Relaxed structures from a DFT study of the ligand transfer F* + SiCl3(CH3) → Cl* + SiFCl2(CH3), which hands Cl to the added Al atom (originally bonded to 5 F) on α-AlF3(01-12) with one added AlF3 unit

They can include metastable forms and reference structures, such as a clean host or a free molecule. Learned potentials proposed many of the starting structures, and made any amorphous part.

A slab (Al49CCl3F147H3Si), relaxed in r2SCAN+rVV10 with the first 56 atoms held:
204
Lattice="13.872 0 0 0.5614 13.8607 0 0 0 30" pbc="T T F"
F 6.68 0.451 6
F 13.616 0.451 6.001
F 3.353 3.916 6
F 10.285 3.914 6.001
F 6.958 7.379 6.001
F 13.898 7.383 6
F 3.633 10.847 6
F 10.57 10.849 6
F 1.965 0.369 7.363
F 8.901 0.369 7.363
F 3.991 1.794 7.396
F 10.927 1.794 7.397
F 5.574 3.834 7.363
F 12.509 3.834 7.362
F 0.663 5.26 7.395
F 7.6 5.259 7.396
F 2.246 7.3 7.363
F 9.181 7.299 7.362
F 4.272 8.725 7.396
F 11.207 8.725 7.395
F 5.854 10.765 7.363
F 12.791 10.765 7.363
F 0.944 12.19 7.396
F 7.88 12.19 7.396
Al 0.153 0.141 7.579
Al 7.089 0.141 7.579
Al 3.762 3.606 7.579
Al 10.697 3.606 7.58
Al 0.434 7.072 7.579
Al 7.37 7.071 7.579
Al 4.042 10.536 7.579
Al 10.978 10.537 7.579
Al 3.605 0.18 7.966
Al 10.541 0.18 7.967
Al 0.277 3.646 7.966
Al 7.214 3.645 7.967
Al 3.886 7.111 7.966
Al 10.822 7.111 7.965
Al 0.559 10.576 7.966
Al 7.494 10.576 7.966
F 6.93 1.913 8.076
F 13.866 1.913 8.076
F 2.002 3.298 8.083
F 8.938 3.297 8.086
F 3.603 5.378 8.076
F 10.539 5.378 8.075
F 5.611 6.763 8.085
F 12.546 6.763 8.082
F 7.211 8.843 8.075
F 14.147 8.843 8.077
F 2.283 10.227 8.084
F 9.219 10.228 8.083
F 3.883 12.308 8.076
F 10.819 12.308 8.077
F 5.891 13.693 8.084
F 12.827 13.693 8.084
F 11.038 3.354 9.427
F 0.811 6.844 9.405
F 7.742 6.802 9.426
F 11.353 10.274 9.425
F 8.045 13.734 9.422
F 4.093 3.342 9.452
F 4.398 10.265 9.45
F 1.082 13.781 9.457
F 3.29 0.608 9.604
F 10.248 0.607 9.622
F 13.879 4.021 9.609
F 6.953 4.065 9.625
F 3.562 7.524 9.614
F 10.497 7.539 9.611
F 7.18 10.995 9.616
F 14.134 10.96 9.625
F 5.476 0.586 10.839
F 12.405 0.617 10.931
F 7.653 2.009 10.905
F 4.264 5.457 10.876
F 11.2 5.494 10.896
F 5.722 7.51 10.871
F 12.653 7.591 10.886
F 7.876 8.938 10.89
F 9.34 11.002 10.878
F 4.56 12.376 10.877
F 11.501 12.418 10.885
F 9.075 4.091 10.984
F 0.947 8.936 10.96
F 2.41 10.974 10.951
Al 7.222 0.273 11.14
F 0.685 2.025 11.08
F 2.123 4.053 11.069
Al 0.532 7.215 11.128
Al 7.469 7.199 11.144
Al 11.091 10.683 11.139
Al 0.282 0.256 11.214
Al 3.905 3.717 11.204
Al 10.813 3.745 11.157
Al 4.16 10.645 11.203
Al 3.759 0.25 11.303
Al 0.372 3.778 11.343
Al 4.006 7.181 11.343
Al 10.94 7.23 11.344
Al 10.689 0.288 11.365
Al 7.358 3.735 11.383
F 13.939 5.543 11.435
Al 0.688 10.667 11.377
Al 7.628 10.67 11.351
F 12.509 3.373 11.513
F 3.512 2.001 11.633
F 10.405 2.049 11.633
F 5.636 3.349 11.555
F 7.082 5.499 11.628
F 2.244 6.853 11.594
F 9.188 6.888 11.613
F 3.766 8.938 11.627
F 10.675 8.99 11.614
F 5.887 10.33 11.622
F 12.8 10.339 11.619
F 7.384 12.436 11.618
F 14.297 12.405 11.584
F 2.58 13.772 11.59
F 9.495 13.803 11.621
F 6.893 0.745 12.883
F 3.835 4.17 12.936
F 10.691 4.208 12.94
F 14.092 7.495 12.925
F 7.14 7.655 12.886
F 10.787 11.161 12.877
F 13.877 0.512 12.963
F 3.901 11.06 12.973
F 4.798 13.761 12.985
F 11.071 0.012 13.087
F 7.692 3.487 13.129
F 0.391 3.926 13.106
F 4.394 6.898 13.056
F 11.319 6.97 13.064
F 1.041 10.409 13.11
F 8.022 10.387 13.072
F 2.194 0.664 14.229
F 4.337 2.039 14.304
F 9.064 0.638 14.417
F 11.239 2.171 14.398
F 2.329 7.494 14.353
F 9.277 7.603 14.377
F 4.498 8.997 14.411
F 11.469 9.098 14.407
F 6.014 11.012 14.44
F 12.93 11.054 14.449
F 8.151 12.539 14.378
Al 7.324 0.409 14.525
F 2.22 3.402 14.489
F 7.85 5.608 14.496
Al 7.536 7.343 14.539
Al 11.188 10.839 14.526
Al 10.92 3.887 14.628
Al 0.606 7.323 14.603
F 1.277 12.518 14.567
Al 3.916 0.336 14.707
Al 0.44 0.403 14.708
F 13.914 2.137 14.679
Al 3.979 3.773 14.691
F 5.728 4.056 14.653
Al 4.272 10.737 14.698
Al 10.847 0.415 14.914
Al 0.532 3.807 14.895
Al 4.101 7.256 14.874
Al 11.022 7.368 14.885
Al 0.811 10.789 14.944
Al 7.772 10.79 14.9
Al 7.488 3.848 15.005
F 0.873 5.588 15.017
F 5.674 0.064 15.117
F 9.295 3.522 15.116
F 12.624 4.136 15.133
F 3.733 5.482 15.073
F 10.689 5.574 15.09
F 5.911 6.994 15.111
F 12.815 7.033 15.102
F 2.582 10.444 15.127
F 9.567 10.48 15.083
F 4.094 12.491 15.089
F 12.614 0.079 15.153
F 7.192 2.026 15.191
F 0.492 8.969 15.159
F 7.425 8.989 15.162
F 11.053 12.474 15.153
F 1.07 0.82 16.391
F 3.504 0.839 16.374
F 3.593 3.258 16.412
F 10.525 0.883 16.482
F 3.746 7.61 16.464
F 10.73 7.771 16.474
F 0.485 11.135 16.547
F 7.575 11.262 16.485
F 1.04 3.373 16.578
F 7.347 4.236 16.615
Al 2.299 2.075 16.961
Cl 4.856 10.397 17.094
H 2.12 12.403 17.585
Cl 2.05 9.152 18.525
C 2.697 12.313 18.505
H 3.485 13.065 18.543
F 2.336 1.977 18.59
Si 3.406 10.635 18.636
H 2.017 12.479 19.343
Cl 4.541 10.395 20.296

A slab (Al49CCl3F147H3Si), relaxed in r2SCAN+rVV10 with the first 56 atoms held:
204
Lattice="13.872 0 0 0.5614 13.8607 0 0 0 30" pbc="T T F"
F 6.68 0.451 6
F 13.616 0.451 6.001
F 3.353 3.916 6
F 10.285 3.914 6.001
F 6.958 7.379 6.001
F 13.898 7.383 6
F 3.633 10.847 6
F 10.57 10.849 6
F 1.965 0.369 7.363
F 8.901 0.369 7.363
F 3.991 1.794 7.396
F 10.927 1.794 7.397
F 5.574 3.834 7.363
F 12.509 3.834 7.362
F 0.663 5.26 7.395
F 7.6 5.259 7.396
F 2.246 7.3 7.363
F 9.181 7.299 7.362
F 4.272 8.725 7.396
F 11.207 8.725 7.395
F 5.854 10.765 7.363
F 12.791 10.765 7.363
F 0.944 12.19 7.396
F 7.88 12.19 7.396
Al 0.153 0.141 7.579
Al 7.089 0.141 7.579
Al 3.762 3.606 7.579
Al 10.697 3.606 7.58
Al 0.434 7.072 7.579
Al 7.37 7.071 7.579
Al 4.042 10.536 7.579
Al 10.978 10.537 7.579
Al 3.605 0.18 7.966
Al 10.541 0.18 7.967
Al 0.277 3.646 7.966
Al 7.214 3.645 7.967
Al 3.886 7.111 7.966
Al 10.822 7.111 7.965
Al 0.559 10.576 7.966
Al 7.494 10.576 7.966
F 6.93 1.913 8.076
F 13.866 1.913 8.076
F 2.002 3.298 8.083
F 8.938 3.297 8.086
F 3.603 5.378 8.076
F 10.539 5.378 8.075
F 5.611 6.763 8.085
F 12.546 6.763 8.082
F 7.211 8.843 8.075
F 14.147 8.843 8.077
F 2.283 10.227 8.084
F 9.219 10.228 8.083
F 3.883 12.308 8.076
F 10.819 12.308 8.077
F 5.891 13.693 8.084
F 12.827 13.693 8.084
F 11.038 3.354 9.428
F 0.812 6.844 9.405
F 7.742 6.802 9.427
F 11.354 10.274 9.424
F 8.045 13.734 9.422
F 4.093 3.342 9.452
F 4.398 10.265 9.45
F 1.082 13.781 9.457
F 3.29 0.607 9.604
F 10.247 0.608 9.622
F 13.879 4.021 9.609
F 6.953 4.064 9.625
F 3.562 7.524 9.614
F 10.497 7.539 9.611
F 7.18 10.995 9.616
F 14.134 10.96 9.625
F 5.476 0.585 10.839
F 12.405 0.618 10.931
F 7.652 2.009 10.905
F 4.264 5.457 10.876
F 11.2 5.495 10.896
F 5.723 7.51 10.872
F 12.653 7.591 10.886
F 7.876 8.937 10.891
F 9.34 11.001 10.877
F 4.56 12.375 10.878
F 11.501 12.419 10.884
F 9.075 4.091 10.984
F 0.947 8.936 10.959
F 2.411 10.974 10.951
Al 7.222 0.272 11.139
F 0.684 2.025 11.08
F 2.123 4.053 11.067
Al 0.532 7.216 11.128
Al 7.469 7.198 11.144
Al 11.092 10.683 11.139
Al 0.282 0.256 11.214
Al 3.905 3.717 11.204
Al 10.813 3.745 11.158
Al 4.161 10.645 11.204
Al 3.759 0.25 11.303
Al 0.371 3.778 11.343
Al 4.006 7.181 11.344
Al 10.94 7.23 11.344
Al 10.689 0.288 11.365
Al 7.358 3.735 11.383
F 13.939 5.543 11.434
Al 0.688 10.667 11.377
Al 7.628 10.669 11.351
F 12.509 3.374 11.514
F 3.513 2.001 11.632
F 10.404 2.049 11.633
F 5.636 3.35 11.556
F 7.082 5.499 11.629
F 2.244 6.853 11.594
F 9.188 6.888 11.613
F 3.766 8.938 11.627
F 10.675 8.991 11.613
F 5.887 10.329 11.622
F 12.8 10.34 11.619
F 7.384 12.436 11.618
F 14.297 12.405 11.584
F 2.58 13.772 11.59
F 9.495 13.803 11.62
F 6.893 0.744 12.882
F 3.833 4.17 12.935
F 10.69 4.21 12.942
F 14.092 7.496 12.925
F 7.142 7.653 12.887
F 10.786 11.163 12.876
F 13.877 0.512 12.963
F 3.902 11.06 12.974
F 4.798 13.761 12.985
F 11.072 0.013 13.087
F 7.694 3.488 13.129
F 0.391 3.927 13.105
F 4.394 6.897 13.056
F 11.318 6.968 13.064
F 1.042 10.41 13.11
F 8.022 10.386 13.073
F 2.194 0.664 14.228
F 4.336 2.039 14.303
F 9.063 0.637 14.416
F 11.237 2.173 14.399
F 2.33 7.495 14.352
F 9.277 7.601 14.382
F 4.499 8.996 14.412
F 11.471 9.099 14.396
F 6.015 11.012 14.443
F 12.931 11.055 14.446
F 8.151 12.537 14.38
Al 7.324 0.407 14.524
F 2.22 3.402 14.489
F 7.85 5.607 14.504
Al 7.536 7.341 14.54
Al 11.189 10.839 14.524
Al 10.918 3.89 14.63
F 5.727 4.056 14.646
Al 0.607 7.324 14.602
F 1.277 12.519 14.568
Al 3.916 0.336 14.708
Al 0.44 0.404 14.708
F 13.913 2.138 14.678
Al 3.978 3.773 14.69
Al 4.273 10.737 14.699
Al 10.846 0.415 14.914
Al 0.531 3.808 14.894
Al 4.101 7.255 14.874
Al 11.024 7.371 14.885
Al 0.811 10.79 14.943
Al 7.774 10.788 14.9
Al 7.485 3.845 15.004
F 0.874 5.588 15.016
F 5.673 0.063 15.118
F 9.293 3.525 15.12
F 12.623 4.137 15.133
F 3.733 5.482 15.073
F 10.69 5.576 15.096
F 5.911 6.993 15.111
F 12.816 7.033 15.1
F 2.582 10.445 15.128
F 9.569 10.478 15.081
F 4.094 12.49 15.089
F 12.613 0.08 15.153
F 7.191 2.024 15.187
F 0.492 8.97 15.158
F 7.425 8.987 15.163
F 11.053 12.474 15.153
F 1.069 0.822 16.391
F 3.503 0.838 16.374
F 3.592 3.258 16.411
F 10.524 0.884 16.482
F 3.748 7.608 16.464
F 10.739 7.786 16.472
F 0.484 11.136 16.546
F 7.578 11.256 16.487
F 1.04 3.374 16.578
F 7.334 4.225 16.615
Al 2.299 2.076 16.961
Cl 4.856 10.397 17.095
H 2.137 12.41 17.566
Cl 2.045 9.152 18.517
C 2.694 12.313 18.497
F 2.335 1.978 18.589
Si 3.401 10.635 18.632
H 3.482 13.065 18.558
H 1.996 12.473 19.321
Cl 4.529 10.395 20.296
